Relaxed structures from a DFT study of these cases:
- pseudomorphic Nb on bare ZrN(100)
- Nb (Im-3m)

They can include metastable forms and reference structures, such as a clean host or a free molecule. Learned potentials proposed many of the starting structures, and made any amorphous part.

Whole layers (N8NbZr8, net moment 0.6 μB), relaxed in r2SCAN+rVV10 with the first 4 atoms held:
17
Lattice="2.693 -1.7953 0 1.7953 2.693 0 0 0 38.1" pbc="T T F"
Zr 0 0 2
N 2.244 0.449 2
N 0 0 4.289
Zr 2.244 0.449 4.289
Zr 0 0 6.577
N 2.244 0.449 6.59
N 0 0 8.863
Zr 2.244 0.449 8.877
N 2.244 0.449 11.145
Zr 0 0 11.17
Zr 2.244 0.449 13.421
N 0 0 13.468
Zr 0 0 15.746
N 2.244 0.449 15.741
N 0 0 17.98
Zr 2.244 0.449 18.042
Nb 0 0 20.081

Whole layers (N8NbZr8, net moment 1.9 μB), relaxed in r2SCAN+rVV10 with the first 4 atoms held:
17
Lattice="2.693 -1.7953 0 1.7953 2.693 0 0 0 38.1" pbc="T T F"
Zr 0 0 2
N 2.244 0.449 2
N 0 0 4.289
Zr 2.244 0.449 4.289
Zr 0 0 6.581
N 2.244 0.449 6.587
N 0 0 8.867
Zr 2.244 0.449 8.875
Zr 0 0 11.172
N 2.244 0.449 11.15
Zr 2.244 0.449 13.428
N 0 0 13.475
Zr 0 0 15.802
N 2.244 0.449 15.794
N 0 0 17.916
Zr 2.244 0.449 18.311
Nb 2.244 0.449 21.13

Whole layers (N8NbZr8), relaxed in r2SCAN+rVV10 with the first 4 atoms held:
17
Lattice="2.693 -1.7953 0 1.7953 2.693 0 0 0 38.1" pbc="T T F"
Zr 0 0 2
N 2.244 0.449 2
N 0 0 4.289
Zr 2.244 0.449 4.289
Zr 0 0 6.579
N 2.244 0.449 6.592
N 0 0 8.835
Zr 2.244 0.449 8.897
Zr 0 0 11.122
N 2.244 0.449 11.188
N 0 0 13.458
Zr 2.244 0.449 13.451
N 2.244 0.449 15.666
Zr 0 0 15.776
Zr 2.244 0.449 17.953
N 0 0 18.335
Nb 1.347 -0.898 20.18

Whole layers (N8NbZr8, net moment 0.2 μB), relaxed in PBEsol with the first 4 atoms held:
17
Lattice="2.693 -1.7953 0 1.7953 2.693 0 0 0 38.1" pbc="T T F"
Zr 0 0 2
N 2.244 0.449 2
N 0 0 4.289
Zr 2.244 0.449 4.289
Zr 0 0 6.555
N 2.244 0.449 6.567
N 0 0 8.818
Zr 2.244 0.449 8.841
Zr 0 0 11.103
N 2.244 0.449 11.094
Zr 2.244 0.449 13.348
N 0 0 13.385
N 2.244 0.449 15.638
Zr 0 0 15.651
N 0 0 17.885
Zr 2.244 0.449 17.892
Nb 0 0 19.936

Whole layers (N8NbZr8), relaxed in rev-vdW-DF2 with the first 4 atoms held:
17
Lattice="2.693 -1.7953 0 1.7953 2.693 0 0 0 38.1" pbc="T T F"
Zr 0 0 2
N 2.244 0.449 2
N 0 0 4.289
Zr 2.244 0.449 4.289
Zr 0 0 6.58
N 2.244 0.449 6.59
N 0 0 8.865
Zr 2.244 0.449 8.88
Zr 0 0 11.17
N 2.244 0.449 11.153
Zr 2.244 0.449 13.43
N 0 0 13.468
Zr 0 0 15.75
N 2.244 0.449 15.746
N 0 0 17.997
Zr 2.244 0.449 18.031
Nb 0 0 20.089

Whole layers (N8NbZr8, net moment 0.1 μB), relaxed in RPBE with the first 4 atoms held:
17
Lattice="2.693 -1.7953 0 1.7953 2.693 0 0 0 38.1" pbc="T T F"
Zr 0 0 2
N 2.244 0.449 2
N 0 0 4.289
Zr 2.244 0.449 4.289
Zr 0 0 6.616
N 2.244 0.449 6.621
N 0 0 8.93
Zr 2.244 0.449 8.938
N 2.244 0.449 11.242
Zr 0 0 11.264
Zr 2.244 0.449 13.549
N 0 0 13.587
Zr 0 0 15.895
N 2.244 0.449 15.899
N 0 0 18.168
Zr 2.244 0.449 18.216
Nb 0 0 20.292

Whole layers (N8Nb2Zr8), relaxed in r2SCAN+rVV10 with the first 4 atoms held:
18
Lattice="2.693 -1.7953 0 1.7953 2.693 0 0 0 38.1" pbc="T T F"
Zr 0 0 2
N 2.244 0.449 2
N 0 0 4.289
Zr 2.244 0.449 4.289
Zr 0 0 6.575
N 2.244 0.449 6.593
N 0 0 8.86
Zr 2.244 0.449 8.882
N 2.244 0.449 11.145
Zr 0 0 11.169
Zr 2.244 0.449 13.413
N 0 0 13.478
Zr 0 0 15.764
N 2.244 0.449 15.751
N 0 0 17.942
Zr 2.244 0.449 18.127
Nb 0 0 20.146
Nb 2.244 0.449 21.556

Whole layers (N8Nb2Zr8), relaxed in r2SCAN+rVV10 with the first 4 atoms held:
18
Lattice="2.693 -1.7953 0 1.7953 2.693 0 0 0 38.1" pbc="T T F"
Zr 0 0 2
N 2.244 0.449 2
N 0 0 4.289
Zr 2.244 0.449 4.289
Zr 0 0 6.58
N 2.244 0.449 6.591
N 0 0 8.84
Zr 2.244 0.449 8.893
Zr 0 0 11.13
N 2.244 0.449 11.189
N 0 0 13.433
Zr 2.244 0.449 13.459
N 2.244 0.448 15.717
Zr 1.795 2.693 15.746
Zr 2.244 0.448 17.952
N 1.795 2.692 18.136
Nb 3.142 1.795 20.427
Nb 0.897 1.346 21.926

Whole layers (N8Nb2Zr8), relaxed in r2SCAN+rVV10 with the first 4 atoms held:
18
Lattice="2.693 -1.7953 0 1.7953 2.693 0 0 0 38.1" pbc="T T F"
Zr 0 0 2
N 2.244 0.449 2
N 0 0 4.289
Zr 2.244 0.449 4.289
Zr 0.001 0.001 6.58
N 2.245 0.45 6.592
N 0.002 0.002 8.838
Zr 2.246 0.451 8.894
Zr 0.002 0.003 11.128
N 2.246 0.452 11.19
N 0.002 0.003 13.433
Zr 2.247 0.453 13.459
Zr 0.002 0.004 15.746
N 2.248 0.454 15.715
Zr 2.242 0.446 17.942
N 0.001 0.001 18.146
Nb 1.377 -0.852 20.436
Nb 1.092 1.639 22.027

Whole layers (N8Nb2Zr8), relaxed in PBEsol with the first 4 atoms held:
18
Lattice="2.693 -1.7953 0 1.7953 2.693 0 0 0 38.1" pbc="T T F"
Zr 0 0 2
N 2.244 0.449 2
N 0 0 4.289
Zr 2.244 0.449 4.289
Zr 0 0 6.554
N 2.244 0.449 6.569
N 0 0 8.815
Zr 2.244 0.449 8.844
Zr 0 0 11.102
N 2.244 0.449 11.095
Zr 2.244 0.449 13.345
N 0 0 13.39
N 2.244 0.449 15.648
Zr 0 0 15.663
N 0 0 17.848
Zr 2.244 0.449 17.96
Nb 0 0 20
Nb 2.244 0.449 21.388

Whole layers (N8Nb2Zr8), relaxed in rev-vdW-DF2 with the first 4 atoms held:
18
Lattice="2.693 -1.7953 0 1.7953 2.693 0 0 0 38.1" pbc="T T F"
Zr 0 0 2
N 2.244 0.449 2
N 0 0 4.289
Zr 2.244 0.449 4.289
Zr 0 0 6.577
N 2.244 0.449 6.593
N 0 0 8.86
Zr 2.244 0.449 8.885
Zr 0 0 11.167
N 2.244 0.449 11.154
Zr 2.244 0.449 13.424
N 0 0 13.474
Zr 0 0 15.766
N 2.244 0.449 15.751
N 0 0 17.959
Zr 2.244 0.449 18.097
Nb 0 0 20.144
Nb 2.244 0.449 21.57

Whole layers (N8Nb2Zr8), relaxed in RPBE with the first 4 atoms held:
18
Lattice="2.693 -1.7953 0 1.7953 2.693 0 0 0 38.1" pbc="T T F"
Zr 0 0 2
N 2.244 0.449 2
N 0 0 4.289
Zr 2.244 0.449 4.289
Zr 0 0 6.611
N 2.244 0.449 6.625
N 0 0 8.924
Zr 2.244 0.449 8.945
N 2.244 0.449 11.241
Zr 0 0 11.261
Zr 2.244 0.449 13.539
N 0 0 13.598
Zr 0 0 15.922
N 2.244 0.449 15.902
N 0 0 18.131
Zr 2.244 0.449 18.29
Nb 0 0 20.355
Nb 2.244 0.449 21.825

Whole layers (N8Nb3Zr8), relaxed in r2SCAN+rVV10 with the first 4 atoms held:
19
Lattice="2.693 -1.7953 0 1.7953 2.693 0 0 0 38.1" pbc="T T F"
Zr 0 0 2
N 2.244 0.449 2
N 0 0 4.289
Zr 2.244 0.449 4.289
Zr 0.001 -0.001 6.565
N 2.245 0.448 6.6
N 0.002 -0.001 8.842
Zr 2.246 0.448 8.893
Zr 0.003 -0.002 11.152
N 2.247 0.447 11.152
Zr 2.248 0.447 13.404
N 0.003 -0.002 13.471
N 2.248 0.446 15.724
Zr 0.004 -0.003 15.768
N 0.004 -0.003 17.954
Zr 2.249 0.446 18.067
Nb 0.005 -0.003 20.16
Nb 2.249 0.446 21.74
Nb 0.004 -0.002 23.232

Whole layers (N8Nb3Zr8), relaxed in PBEsol with the first 4 atoms held:
19
Lattice="2.693 -1.7953 0 1.7953 2.693 0 0 0 38.1" pbc="T T F"
Zr 0 0 2
N 2.244 0.449 2
N 0 0 4.289
Zr 2.244 0.449 4.289
Zr 0 0 6.549
N 2.244 0.449 6.572
N 0 0 8.802
Zr 2.244 0.449 8.85
Zr 0 0 11.086
N 2.244 0.449 11.102
Zr 2.244 0.449 13.341
N 0 0 13.382
N 2.244 0.449 15.625
Zr 0 0 15.667
Zr 2.244 0.448 17.907
N 1.795 2.692 17.865
Nb 0 0 20.024
Nb 2.244 0.448 21.592
Nb 1.795 2.693 23.061

Whole layers (N8Nb3Zr8), relaxed in rev-vdW-DF2 with the first 4 atoms held:
19
Lattice="2.693 -1.7953 0 1.7953 2.693 0 0 0 38.1" pbc="T T F"
Zr 0 0 2
N 2.244 0.449 2
N 0 0 4.289
Zr 2.244 0.449 4.289
Zr 0 0 6.569
N 2.244 0.449 6.598
N 0 0 8.844
Zr 2.244 0.449 8.893
Zr 0 0 11.149
N 2.244 0.449 11.161
Zr 2.244 0.449 13.418
N 0 0 13.465
N 2.244 0.449 15.726
Zr 0 0 15.769
Zr 2.244 0.448 18.041
N 1.795 2.693 17.975
Nb 0 0 20.163
Nb 2.244 0.449 21.75
Nb 0 0 23.247

Whole layers (N8Nb3Zr8), relaxed in RPBE with the first 4 atoms held:
19
Lattice="2.693 -1.7953 0 1.7953 2.693 0 0 0 38.1" pbc="T T F"
Zr 0 0 2
N 2.244 0.449 2
N 0 0 4.289
Zr 2.244 0.449 4.289
Zr 0 0 6.599
N 2.244 0.449 6.631
N 0 0 8.905
Zr 2.244 0.449 8.954
Zr 0 0 11.241
N 2.244 0.449 11.246
Zr 2.244 0.449 13.529
N 0 0 13.586
Zr 0 0 15.921
N 2.244 0.449 15.871
N 0 0 18.147
Zr 2.244 0.449 18.222
Nb 0 0 20.367
Nb 2.244 0.449 21.987
Nb 0 0 23.513
